Relaxed structures from a DFT study of Ti(N(CH3)2)2(NH2)Cl adsorbed on N/Ti-terminated TiN(100)

They can include metastable forms and reference structures, such as a clean host or a free molecule. Learned potentials proposed many of the starting structures, and made any amorphous part.

A slab (C4ClH14N51Ti49), relaxed in rev-vdW-DF2 with the first 48 atoms held:
119
Lattice="10.7848 0 0 -4.148 9.9552 0 0 0 25" pbc="T T F"
N 0.01 0 6
Ti 2.084 0.415 6
N 4.158 0.83 6
Ti 6.232 1.244 6
N 8.306 1.659 6
Ti -0.405 2.074 6
N 1.669 2.489 6
Ti 3.743 2.904 6
N 5.817 3.318 6
Ti 7.891 3.733 6
N -0.82 4.148 6
Ti 1.254 4.563 6
N 3.328 4.978 6
Ti 5.402 5.392 6
N 7.476 5.807 6
Ti -1.234 6.222 6
N 0.84 6.637 6
Ti 2.914 7.052 6
N 4.988 7.466 6
Ti 7.062 7.881 6
N -1.649 8.296 6
Ti 0.425 8.711 6
N 2.499 9.126 6
Ti 4.573 9.54 6
Ti 0.01 0 8.115
N 2.084 0.415 8.115
Ti 4.158 0.83 8.115
N 6.232 1.244 8.115
Ti 8.306 1.659 8.115
N -0.405 2.074 8.115
Ti 1.669 2.489 8.115
N 3.743 2.904 8.115
Ti 5.817 3.318 8.115
N 7.891 3.733 8.115
Ti -0.82 4.148 8.115
N 1.254 4.563 8.115
Ti 3.328 4.978 8.115
N 5.402 5.392 8.115
Ti 7.476 5.807 8.115
N -1.234 6.222 8.115
Ti 0.84 6.637 8.115
N 2.914 7.052 8.115
Ti 4.988 7.466 8.115
N 7.062 7.881 8.115
Ti -1.649 8.296 8.115
N 0.425 8.711 8.115
Ti 2.499 9.126 8.115
N 4.573 9.54 8.115
N 0.009 -0.001 10.236
Ti 2.113 0.423 10.22
Ti -0.428 2.067 10.219
N 1.672 2.489 10.234
Ti 3.783 2.878 10.229
Ti 7.867 3.709 10.227
N -0.822 4.148 10.237
Ti 1.264 4.56 10.209
N 3.33 4.978 10.238
Ti 5.405 5.364 10.227
N 7.476 5.804 10.238
Ti -1.235 6.221 10.214
N 0.84 6.641 10.237
Ti 2.912 7.082 10.227
N 4.986 7.465 10.239
Ti 7.05 7.883 10.21
N -1.646 8.296 10.237
Ti 0.448 8.743 10.23
Ti 4.534 9.557 10.227
N 4.165 0.83 10.254
N 8.298 1.658 10.256
N 5.819 3.312 10.254
N 2.497 9.133 10.254
Ti 6.231 1.244 10.38
Ti 1.652 2.5 12.213
Ti -0.809 4.166 12.221
Ti 3.312 4.987 12.221
Ti 7.489 5.819 12.228
Ti 0.827 6.621 12.223
Ti 5.004 7.46 12.225
Ti -1.662 8.278 12.217
Ti -4.123 9.943 12.217
Ti 8.389 1.677 12.345
N -0.373 2.082 12.345
N 3.72 2.916 12.342
N 7.911 3.756 12.342
N 0.404 8.688 12.344
N 4.597 9.527 12.339
N 2.058 0.408 12.364
Ti 4.089 0.816 12.388
N 6.241 1.246 12.446
Ti 5.806 3.38 12.397
N 1.254 4.564 12.382
N 5.4 5.415 12.369
N -1.234 6.223 12.386
N 2.916 7.029 12.369
N 7.063 7.88 12.381
Ti 2.51 9.064 12.397
Ti 6.212 1.241 14.377
N 4.213 0.843 14.598
N 5.771 3.376 14.627
N 2.471 9.054 14.627
H 3.633 3.327 14.721
H 0.477 8.284 14.72
H 7.772 4.089 14.82
H 4.593 9.16 14.822
Cl 8.505 1.696 14.925
H 3.603 1.557 15.001
H 4.358 4.914 15.03
H 6.497 5.343 14.985
H 1.752 7.092 15.027
H 3.894 7.515 14.987
H -0.224 9.909 15.008
C 4.489 3.822 15.194
C 6.771 4.288 15.211
C 1.457 8.152 15.193
C 3.744 8.594 15.212
H 4.445 3.661 16.29
H 6.807 4.197 16.314
H 1.355 8.282 16.289
H 3.741 8.692 16.316

A slab (C4ClH14N51Ti49), relaxed in rev-vdW-DF2 with the first 48 atoms held:
119
Lattice="10.7848 0 0 -4.148 9.9552 0 0 0 25" pbc="T T F"
N 0.01 0 6
Ti 2.084 0.415 6
N 4.158 0.83 6
Ti 6.232 1.244 6
N 8.306 1.659 6
Ti -0.405 2.074 6
N 1.669 2.489 6
Ti 3.743 2.904 6
N 5.817 3.318 6
Ti 7.891 3.733 6
N -0.82 4.148 6
Ti 1.254 4.563 6
N 3.328 4.978 6
Ti 5.402 5.392 6
N 7.476 5.807 6
Ti -1.234 6.222 6
N 0.84 6.637 6
Ti 2.914 7.052 6
N 4.988 7.466 6
Ti 7.062 7.881 6
N -1.649 8.296 6
Ti 0.425 8.711 6
N 2.499 9.126 6
Ti 4.573 9.54 6
Ti 0.01 0 8.115
N 2.084 0.415 8.115
Ti 4.158 0.83 8.115
N 6.232 1.244 8.115
Ti 8.306 1.659 8.115
N -0.405 2.074 8.115
Ti 1.669 2.489 8.115
N 3.743 2.904 8.115
Ti 5.817 3.318 8.115
N 7.891 3.733 8.115
Ti -0.82 4.148 8.115
N 1.254 4.563 8.115
Ti 3.328 4.978 8.115
N 5.402 5.392 8.115
Ti 7.476 5.807 8.115
N -1.234 6.222 8.115
Ti 0.84 6.637 8.115
N 2.914 7.052 8.115
Ti 4.988 7.466 8.115
N 7.062 7.881 8.115
Ti -1.649 8.296 8.115
N 0.425 8.711 8.115
Ti 2.499 9.126 8.115
N 4.573 9.54 8.115
N 0.01 0.003 10.24
Ti 2.113 0.428 10.224
Ti -0.431 2.07 10.226
N 1.667 2.487 10.24
Ti 3.761 2.869 10.225
Ti 7.891 3.709 10.225
N -0.82 4.149 10.237
Ti 1.255 4.556 10.211
N 3.326 4.975 10.235
Ti 5.403 5.389 10.21
N 7.477 5.808 10.234
Ti -1.236 6.221 10.213
N 0.837 6.642 10.239
Ti 2.911 7.075 10.216
N 4.986 7.474 10.234
Ti 7.055 7.889 10.21
N -1.647 8.299 10.238
Ti 0.438 8.748 10.227
Ti 4.54 9.564 10.227
N 4.166 0.831 10.255
N 8.3 1.658 10.252
N 5.819 3.311 10.259
N 2.496 9.132 10.262
Ti 6.234 1.237 10.377
Ti 1.659 2.501 12.225
Ti -0.816 4.165 12.231
Ti 3.308 4.984 12.216
Ti 7.489 5.827 12.219
Ti 0.825 6.627 12.224
Ti 5 7.464 12.216
Ti -1.656 8.284 12.223
Ti -4.125 9.946 12.226
Ti 5.805 3.395 12.272
N 2.917 7.025 12.339
N 0.409 8.689 12.349
N 4.588 9.531 12.34
N 2.061 0.411 12.365
Ti 4.1 0.819 12.405
Ti 8.37 1.677 12.389
N -0.381 2.083 12.363
N 3.728 2.926 12.377
N 7.898 3.762 12.355
N 1.253 4.567 12.379
N 5.402 5.408 12.362
N -1.237 6.226 12.384
N 7.061 7.884 12.38
Ti 2.51 9.056 12.355
N 6.241 1.264 12.465
Ti 6.257 1.364 14.458
N 4.239 0.731 14.555
N 8.42 1.655 14.616
H 5.158 4.747 14.602
H 4.975 9.612 14.797
H -0.383 0.921 14.887
H -0.905 3.189 14.874
H 8.17 3.754 14.857
Cl 2.506 8.938 14.895
H -0.094 9.739 14.896
H 3.607 1.372 15.041
C 9.352 0.662 15.161
C 8.834 2.947 15.181
N 5.808 2.937 15.46
C 5.233 4.253 15.579
H 4.217 4.216 16.029
H 5.848 4.905 16.236
H 9.314 0.644 16.269
H 8.842 2.917 16.289
H 6.37 1.276 16.687
C 5.964 2.313 16.767
H 5 2.223 17.305
H 6.678 2.866 17.408
